Relaxed structures from a DFT study of the aqueous cleavage of the Si-N bond of Si(NH2)2(OH)-NHSiH3 (a cluster model of silicon nitride) by water (helped by H2PO4⁻); 3 further explicit waters

They can include metastable forms and fragments. Learned potentials proposed many of the starting structures.

The reactants' complex (19 H, 3 N, 9 O, 1 P and 2 Si atoms, charge -1, singlet), relaxed in B3LYP-D4 in a continuum of water:
34
pbc="F F F"
N -0.477 0.876 1.21
Si -1.17 1.108 -0.475
N -1.792 2.66 -0.71
O 0.12 0.85 -1.427
N -2.419 -0.035 -0.582
Si -4.018 0.098 -1.237
O 3.497 0.408 3.307
O 0.978 -1.412 1.101
P 2.307 -1.161 0.376
O 2.426 -2.267 -0.807
O 2.298 0.219 -0.317
O 3.525 -1.369 1.252
O -1.024 -2.704 -0.184
O 2.14 2.199 1.563
O 0.33 -1.736 -2.527
H -1.191 0.925 1.945
H 0.012 -0.066 1.275
H -2.641 2.983 -0.25
H -1.185 3.435 -0.966
H 1.033 0.617 -0.994
H -2.125 -0.999 -0.364
H -4.031 0.281 -2.713
H -4.735 1.254 -0.642
H -4.742 -1.154 -0.913
H 2.956 0.017 4.009
H 3.52 -0.281 2.588
H 1.717 -2.148 -1.488
H 2.275 1.569 0.812
H -0.728 -2.594 -1.107
H -0.289 -2.275 0.328
H 0.267 1.562 1.446
H 2.561 1.715 2.307
H 0.181 -0.786 -2.324
H 0.423 -1.792 -3.49

The products' complex (19 H, 3 N, 9 O, 1 P and 2 Si atoms, charge -1, singlet), relaxed in B3LYP-D4 in a continuum of water:
34
pbc="F F F"
N -1.397 0.55 -2.005
Si -0.57 -1.143 -1.555
N 0.203 -2.925 -1.182
O -1.59 -1.819 -2.693
N 1.156 -1.419 2.125
Si 2.486 -0.425 1.626
O 0.944 -0.654 -1.998
O -0.525 2.724 -0.469
P -1.001 2.594 0.983
O -0.019 3.095 2.013
O -1.557 1.19 1.259
O -2.28 3.622 1.136
O -1.017 -1.059 0.028
O -0.815 0.045 3.631
O 1.666 1.944 -1.714
H -1.072 1.366 -1.435
H -2.413 0.501 -1.885
H -0.48 -3.589 -0.8
H 0.957 -2.858 -0.492
H -1.545 -2.77 -2.862
H 1.381 -2.326 2.537
H 3.377 -0.22 2.796
H 1.942 0.872 1.167
H 3.316 -0.989 0.524
H -3.006 3.399 0.532
H -1.142 0.518 2.825
H -1.24 0.79 -2.988
H 0.614 -3.364 -2.012
H -1.24 -0.169 0.442
H 1.186 0.308 -1.949
H -0.07 -0.489 3.266
H 0.407 -1.532 1.433
H 2.435 1.947 -1.125
H 0.908 2.286 -1.159

An intermediate (19 H, 3 N, 9 O, 1 P and 2 Si atoms, charge -1, singlet), relaxed in B3LYP-D4 in a continuum of water:
34
pbc="F F F"
N -0.709 1.087 -0.688
Si 0.107 0.526 1.021
N 0.926 -0.139 2.671
O -1.383 0.228 1.681
N 0.865 2.063 1.227
Si 0.831 3.558 0.351
O 1.303 0.734 -2.918
O -0.829 -1.751 -1.314
P 0.616 -1.921 -0.813
O 0.803 -3.192 0.003
O 1.636 -1.74 -1.928
O 0.893 -0.694 0.214
O 0.098 -2.96 2.567
O -1.136 -0.546 -3.745
O -2.938 -1.485 0.243
H -1.181 0.256 -1.07
H -1.409 1.831 -0.623
H 0.654 -1.133 2.778
H 1.95 -0.109 2.665
H 2.101 1.054 -3.361
H 1.451 2.138 2.058
H 1.619 4.544 1.127
H -0.555 4.066 0.176
H 1.416 3.432 -1.01
H 1.525 -0.179 -2.576
H 0.614 0.355 3.512
H -0.023 1.337 -1.415
H -2.03 -0.324 1.174
H -0.871 -2.956 2.581
H 0.336 -3.07 1.601
H -1.068 -1.042 -2.89
H -0.344 0.025 -3.713
H -2.164 -1.709 -0.353
H -3.102 -2.284 0.766

An intermediate (19 H, 3 N, 9 O, 1 P and 2 Si atoms, charge -1, singlet), relaxed in B3LYP-D4 in a continuum of water:
34
pbc="F F F"
N -0.575 0.907 -0.541
Si -0.729 -0.32 0.998
N -0.799 -1.56 2.549
O 0.689 0.253 1.662
N -2.279 0.337 1.388
Si -3.462 0.022 2.613
O 0.959 1.702 -3.693
O 3.853 -1.042 -2.044
P 2.579 -0.659 -1.337
O 2.866 -0.959 0.246
O 2.223 0.837 -1.426
O 1.362 -1.515 -1.727
O -0.595 -1.647 0.024
O 2.013 2.408 0.688
O -0.401 -0.774 -3.602
H -0.741 1.889 -0.298
H 0.369 0.876 -0.971
H -1.539 -2.267 2.492
H 0.081 -2.085 2.559
H 1.481 1.454 -2.891
H -2.599 1.071 0.756
H -3.944 -1.385 2.577
H -4.604 0.936 2.379
H -2.924 0.249 3.981
H 0.399 0.907 -3.822
H -0.866 -1.113 3.469
H -1.244 0.67 -1.279
H 1.084 1.112 1.365
H 0.113 -1.614 -0.687
H 2.148 -0.627 0.831
H 2.224 1.862 -0.124
H 2.852 2.501 1.163
H -0.271 -1.354 -4.366
H 0.277 -1.071 -2.932

An intermediate (19 H, 3 N, 9 O, 1 P and 2 Si atoms, charge -1, singlet), relaxed in B3LYP-D4 in a continuum of water:
34
pbc="F F F"
N -1.033 -0.124 -3.194
Si -0.814 0.18 -1.208
N -1.103 1.883 -1.485
O 0.741 -0.388 -1.461
N -2.11 -0.937 -0.912
Si -2.765 -1.368 0.623
O 0.4 -2.443 3.225
O 0.662 2.284 1.712
P 0.559 0.796 1.521
O 1.829 0.11 1.022
O 0.131 0.183 2.932
O -0.616 0.42 0.55
O 3.46 1.695 -0.583
O 2.359 -2.487 1.349
O 1.209 3.395 -0.764
H -1.969 0.095 -3.548
H -0.372 0.446 -3.73
H -1.553 2.178 -2.35
H -1.542 2.373 -0.707
H 1.125 -2.596 2.564
H -2.595 -1.346 -1.708
H -1.828 -2.121 1.493
H -3.288 -0.223 1.412
H -3.917 -2.273 0.346
H -0.383 -2.868 2.84
H 0.2 -0.815 3.014
H -0.839 -1.098 -3.445
H 1.295 -0.345 -0.653
H 2.763 2.355 -0.792
H 2.98 1.082 0.02
H 2.217 -1.51 1.214
H 3.249 -2.567 1.724
H 1.07 3.139 0.18
H 0.476 2.894 -1.204

An intermediate (19 H, 3 N, 9 O, 1 P and 2 Si atoms, charge -1, singlet), relaxed in B3LYP-D4 in a continuum of water:
34
pbc="F F F"
N -1.303 0.625 -0.281
Si 0.004 0.489 1.18
N 1.3 0.037 2.591
O -1.228 0.783 2.354
N 0.491 2.194 1.125
Si 1.737 2.868 0.172
O -1.791 -2.403 -2.195
O 0.374 -0.895 -2.145
P 1.468 -1.079 -1.067
O 1.227 -2.395 -0.296
O 2.868 -0.929 -1.613
O 1.239 0.089 0.004
O -0.449 -1.384 1.274
O 0.286 1.402 -3.518
O -2.797 -2.101 0.289
H -2.22 0.225 -0.069
H -1.451 1.611 -0.504
H 1.253 -0.937 2.901
H 2.259 0.205 2.274
H -0.94 -1.87 -2.176
H -0.005 2.832 1.744
H 1.804 4.326 0.483
H 1.52 2.768 -1.299
H 3.095 2.313 0.43
H -1.521 -3.308 -2.408
H 1.148 0.622 3.416
H -0.945 0.164 -1.132
H -1.65 -0.008 2.713
H -1.369 -1.657 0.987
H 0.208 -1.946 0.692
H 0.338 0.544 -3.011
H 0.668 2.053 -2.91
H -3.132 -2.944 0.631
H -2.482 -2.292 -0.638

An intermediate (19 H, 3 N, 9 O, 1 P and 2 Si atoms, charge -1, singlet), relaxed in B3LYP-D4 in a continuum of water:
34
pbc="F F F"
N -2.264 -0.173 -0.696
Si -0.917 0.387 0.65
N 0.443 0.843 2.002
O -2.187 0.928 1.719
N -0.69 1.968 -0.178
Si 0.477 2.355 -1.362
O 3.307 0.338 1.03
O 1.181 -1.631 -2.369
P 0.996 -1.613 -0.872
O -0.127 -2.716 -0.518
O 2.249 -1.902 -0.064
O 0.371 -0.259 -0.408
O -1.039 -1.231 1.402
O 1.284 -2.359 2.547
O -1.126 -0.759 -3.494
H -1.861 -0.35 -1.628
H -2.771 -1.019 -0.426
H 0.335 0.302 2.863
H 1.407 0.692 1.673
H 3.277 1.005 0.327
H -1.225 2.762 0.169
H 0.333 3.811 -1.667
H 0.322 1.644 -2.661
H 1.899 2.16 -0.952
H 2.955 -0.486 0.601
H 0.367 1.83 2.256
H -2.963 0.564 -0.815
H -2.537 1.807 1.527
H -1.835 -1.323 1.944
H -0.626 -2.391 0.288
H 1.768 -2.267 1.695
H 0.405 -1.991 2.313
H -0.257 -1.079 -3.132
H -0.95 0.154 -3.764

An intermediate (19 H, 3 N, 9 O, 1 P and 2 Si atoms, charge -1, singlet), relaxed in B3LYP-D4 in a continuum of water:
34
pbc="F F F"
N 0.48 -1.435 2.858
Si -0.532 -0.429 1.409
N -1.524 -1.833 1.262
O 0.949 -0.404 0.619
N -0.836 0.846 2.561
Si -1.456 2.427 2.266
O -0.941 -1.143 -2.251
O 0.155 0.933 -3.492
P 0.716 1.939 -2.373
O -0.564 2.363 -1.511
O 1.663 1.174 -1.467
O 1.236 3.15 -3.075
O 3.082 -0.862 -2.538
O 1.27 -2.5 -1.194
O -1.355 0.414 0.07
H -0.089 -1.692 3.67
H 0.878 -2.304 2.489
H -1.55 -2.597 1.93
H -2.31 -1.868 0.62
H 1.081 0.216 -0.141
H -0.548 0.697 3.526
H -1.53 3.124 3.578
H -0.602 3.248 1.368
H -2.821 2.422 1.676
H -0.244 0.101 -3.092
H -0.196 -1.722 -1.963
H -0.867 1.641 -0.879
H 1.176 -1.885 -0.431
H 2.952 -0.829 -3.497
H 2.587 -0.073 -2.188
H 1.269 -0.885 3.209
H 1.96 -2.058 -1.741
H -1.171 -0.64 -1.435
H -2.318 0.462 0.155

An intermediate (19 H, 3 N, 9 O, 1 P and 2 Si atoms, charge -1, singlet), relaxed in B3LYP-D4 in a continuum of water:
34
pbc="F F F"
N -2.344 0.132 -1.776
Si -1.505 0.414 -0.313
N -2.739 1.916 0.074
O -0.262 1.506 -0.173
N -0.29 -1.099 -0.706
Si -0.925 -2.761 -0.499
O 0.683 2.128 2.46
O 3.126 1.058 1.769
P 2.846 0.137 0.599
O 1.995 -1.085 0.954
O 4.328 -0.413 0.168
O 2.27 0.866 -0.624
O -2.002 -0.307 1.105
O 0.086 -0.639 2.82
O 1.606 -0.39 -2.897
H -2.078 -0.564 -2.466
H -3.126 0.694 -2.099
H -2.719 2.654 -0.636
H -3.714 1.614 0.168
H 0.127 -0.971 -1.644
H 0.544 -1.039 -0.071
H -0.071 -3.674 -1.294
H -2.318 -2.831 -0.982
H -0.836 -3.105 0.933
H 1.605 1.82 2.27
H 0.242 2.039 1.589
H -2.486 2.357 0.962
H 4.291 -1.033 -0.578
H -1.281 -0.518 1.754
H 0.677 1.243 -0.392
H 0.216 0.327 2.929
H 0.815 -0.878 2.187
H 1.322 0.306 -3.508
H 1.918 0.094 -2.084
